Relaxed structures: I4/mmm MoSi2(001) on P4/nmm BaHfN2(001)

8 cells of MoSi2(001) on 5 of BaHfN2(001), with [1-10] along [120]; the film is strained by +1.9% and +1.9% in the plane and −0.3% along its normal. The learned potential PET-MAD placed the film on the substrate, for up to three pairs of terminations. DFT then relaxed up to 6 Å on each side of the interface, with the rest of the substrate held and the rest of the film rigid, and the same atoms of each slab alone.

The interface (30 Ba, 30 Hf, 24 Mo, 60 N and 48 Si atoms), relaxed in r2SCAN+rVV10:
192
Lattice="4.1228 8.2456 0 -8.2456 4.1228 0 0 0 50.4" pbc="T T F"
Ba 0.004 2.057 7.245
Ba -4.119 6.18 7.245
Ba 0.004 6.18 7.245
Ba -4.119 10.303 7.245
Ba 0.004 10.303 7.245
N -6.191 4.116 7.594
N -2.068 4.116 7.594
N 2.055 4.116 7.594
N -2.068 8.239 7.594
N 2.055 8.239 7.594
Hf -6.185 4.12 9.558
Hf -2.062 4.12 9.558
Hf 2.061 4.12 9.558
Hf -2.062 8.243 9.558
Hf 2.061 8.243 9.558
N -2.06 2.059 10.28
N -4.123 4.122 10.278
N 0 4.122 10.278
N -6.183 6.182 10.28
N -2.06 6.182 10.28
N 2.063 6.182 10.28
N -4.123 8.244 10.278
N 0 8.244 10.278
N 4.123 8.244 10.278
N -2.06 10.305 10.28
Hf -4.122 2.061 10.99
Hf 0.001 2.061 10.99
Hf -4.122 6.184 10.99
Hf 0.001 6.184 10.99
Hf -4.122 10.306 10.99
N -4.123 2.061 12.969
N 0 2.061 12.969
N -4.123 6.184 12.969
N 0 6.184 12.969
N -4.123 10.307 12.969
Ba -6.184 4.123 13.186
Ba -2.061 4.123 13.186
Ba 2.061 4.123 13.186
Ba -2.061 8.246 13.186
Ba 2.061 8.246 13.186
Ba -4.123 2.061 15.718
Ba 0 2.061 15.718
Ba -4.123 6.184 15.718
Ba 0 6.184 15.718
Ba -4.123 10.307 15.718
N -6.184 4.123 15.935
N -2.061 4.123 15.935
N 2.061 4.123 15.935
N -2.061 8.246 15.935
N 2.061 8.246 15.935
Hf -6.184 4.123 17.915
Hf -2.061 4.123 17.915
Hf 2.061 4.123 17.915
Hf -2.061 8.246 17.915
Hf 2.061 8.246 17.915
N 0 0 18.63
N -2.061 2.061 18.63
N -4.123 4.123 18.63
N 0 4.123 18.63
N -6.184 6.184 18.63
N -2.061 6.184 18.63
N 2.061 6.184 18.63
N -4.123 8.246 18.63
N 0 8.246 18.63
N -2.061 10.307 18.63
Hf -4.123 2.061 19.345
Hf 0 2.061 19.345
Hf -4.123 6.184 19.345
Hf 0 6.184 19.345
Hf -4.123 10.307 19.345
N -4.123 2.061 21.324
N 0 2.061 21.324
N -4.123 6.184 21.324
N 0 6.184 21.324
N -4.123 10.307 21.324
Ba -6.184 4.123 21.542
Ba -2.061 4.123 21.542
Ba 2.061 4.123 21.542
Ba -2.061 8.246 21.542
Ba 2.061 8.246 21.542
Ba -4.123 2.061 24.073
Ba 0 2.061 24.073
Ba -4.123 6.184 24.073
Ba 0 6.184 24.073
Ba -4.123 10.307 24.073
N -6.184 4.123 24.291
N -2.061 4.123 24.291
N 2.061 4.123 24.291
N -2.061 8.246 24.291
N 2.061 8.246 24.291
Hf -6.182 4.122 26.277
Hf -2.062 4.122 26.276
Hf -6.178 8.247 26.275
Hf -2.061 8.247 26.278
Hf 2.06 8.242 26.276
N -0.001 0.002 26.945
N 0.003 4.122 26.938
N -2.065 6.183 26.946
N -2.064 2.058 26.95
N -4.121 4.12 26.959
N -6.178 6.186 26.957
N 2.061 6.182 26.962
N -4.117 8.241 26.967
N -0.002 8.248 26.966
N -2.052 10.31 26.959
Hf -4.113 2.062 27.7
Hf 0.001 2.066 27.671
Hf -4.123 6.176 27.697
Hf -0.008 6.182 27.681
Hf -4.115 10.308 27.682
N -0.016 2.078 29.62
N -0.045 6.132 29.628
N -4.093 10.353 29.629
N -4.109 2.087 29.656
N -4.092 6.156 29.651
Ba 1.94 4.114 30.04
Ba -6.136 4.021 30.113
Ba -2.086 4.178 30.144
Ba -2.066 8.188 30.086
Ba 2.197 8.321 30.063
Si -3.515 2.316 33.071
Si -0.353 3.332 33.095
Si -7.659 4.429 33.114
Si -4.49 5.467 33.076
Si -1.393 6.441 33.094
Si -2.465 9.61 33.119
Si 1.627 7.442 33.159
Si -5.485 8.534 33.17
Mo -1.44 1.305 34.296
Mo -5.549 3.381 34.282
Mo -2.45 4.396 34.269
Mo 0.651 5.407 34.316
Mo -6.559 6.461 34.301
Mo -3.467 7.508 34.304
Mo -0.395 8.514 34.3
Mo -4.524 10.598 34.327
Si -3.493 2.344 35.558
Si -0.394 3.356 35.565
Si -7.608 4.412 35.571
Si -4.498 5.432 35.56
Si -1.418 6.448 35.565
Si 1.658 7.49 35.589
Si -5.53 8.518 35.593
Si -2.446 9.569 35.574
Si -1.423 1.309 36.858
Si -5.542 3.373 36.856
Si -2.451 4.398 36.853
Si 0.64 5.426 36.862
Si -6.572 6.459 36.859
Si -3.476 7.492 36.86
Si -0.392 8.523 36.859
Si -4.512 10.587 36.864
Mo -3.481 2.338 38.15
Mo -0.389 3.369 38.15
Mo -7.604 4.4 38.15
Mo -4.512 5.431 38.15
Mo -1.42 6.461 38.15
Mo 1.672 7.492 38.15
Mo -5.543 8.523 38.15
Mo -2.451 9.553 38.15
Si -1.421 1.308 39.417
Si -5.543 3.369 39.417
Si -2.451 4.4 39.417
Si 0.641 5.43 39.417
Si -6.574 6.461 39.417
Si -3.482 7.492 39.417
Si -0.39 8.523 39.417
Si -4.513 10.584 39.417
Si -3.478 2.338 40.706
Si -0.386 3.369 40.706
Si -7.601 4.4 40.706
Si -4.509 5.431 40.706
Si -1.417 6.461 40.706
Si 1.675 7.492 40.706
Si -5.54 8.523 40.706
Si -2.447 9.553 40.706
Mo -1.417 1.308 41.969
Mo -5.54 3.369 41.969
Mo -2.447 4.4 41.969
Mo 0.645 5.431 41.969
Mo -6.57 6.461 41.969
Mo -3.478 7.492 41.969
Mo -0.386 8.523 41.969
Mo -4.509 10.584 41.969
Si -3.476 2.337 43.178
Si -0.384 3.368 43.178
Si -7.599 4.398 43.178
Si -4.507 5.429 43.178
Si -1.415 6.46 43.178
Si 1.677 7.49 43.178
Si -5.538 8.521 43.178
Si -2.445 9.552 43.178

The strained slab of I4/mmm MoSi2(001) alone (24 Mo and 48 Si atoms), relaxed in r2SCAN+rVV10:
72
Lattice="4.1228 8.2456 0 -8.2456 4.1228 0 0 0 24" pbc="T T F"
Si -3.479 2.337 6.977
Si -0.386 3.367 6.977
Si -7.601 4.398 6.977
Si -4.509 5.429 6.977
Si -1.417 6.46 6.977
Si 1.675 7.49 6.976
Si -5.54 8.521 6.976
Si -2.448 9.552 6.977
Mo -1.417 1.306 8.15
Mo -5.54 3.368 8.15
Mo -2.448 4.398 8.15
Mo 0.644 5.429 8.15
Mo -6.571 6.46 8.15
Mo -3.479 7.49 8.15
Mo -0.386 8.521 8.15
Mo -4.509 10.582 8.15
Si -3.479 2.337 9.432
Si -0.387 3.368 9.432
Si -7.601 4.398 9.432
Si -4.509 5.429 9.432
Si -1.417 6.46 9.432
Si 1.675 7.49 9.432
Si -5.54 8.521 9.432
Si -2.448 9.552 9.432
Si -1.418 1.306 10.713
Si -5.54 3.368 10.713
Si -2.448 4.398 10.713
Si 0.644 5.429 10.713
Si -6.571 6.46 10.713
Si -3.479 7.49 10.713
Si -0.387 8.521 10.713
Si -4.51 10.582 10.713
Mo -3.479 2.337 12.005
Mo -0.387 3.368 12.005
Mo -7.602 4.398 12.005
Mo -4.51 5.429 12.005
Mo -1.417 6.46 12.005
Mo 1.675 7.49 12.005
Mo -5.54 8.521 12.005
Mo -2.448 9.552 12.005
Si -1.418 1.306 13.271
Si -5.541 3.368 13.271
Si -2.449 4.398 13.271
Si 0.643 5.429 13.271
Si -6.572 6.46 13.271
Si -3.479 7.49 13.271
Si -0.387 8.521 13.271
Si -4.51 10.582 13.271
Si -3.476 2.337 14.56
Si -0.383 3.368 14.56
Si -7.598 4.398 14.56
Si -4.506 5.429 14.56
Si -1.414 6.46 14.56
Si 1.678 7.49 14.56
Si -5.537 8.521 14.56
Si -2.445 9.552 14.56
Mo -1.414 1.306 15.823
Mo -5.537 3.368 15.823
Mo -2.445 4.398 15.823
Mo 0.647 5.429 15.823
Mo -6.568 6.46 15.823
Mo -3.476 7.49 15.823
Mo -0.384 8.521 15.823
Mo -4.506 10.582 15.823
Si -3.474 2.335 17.032
Si -0.382 3.366 17.032
Si -7.596 4.397 17.032
Si -4.504 5.428 17.032
Si -1.412 6.458 17.032
Si 1.68 7.489 17.032
Si -5.535 8.52 17.032
Si -2.443 9.55 17.032
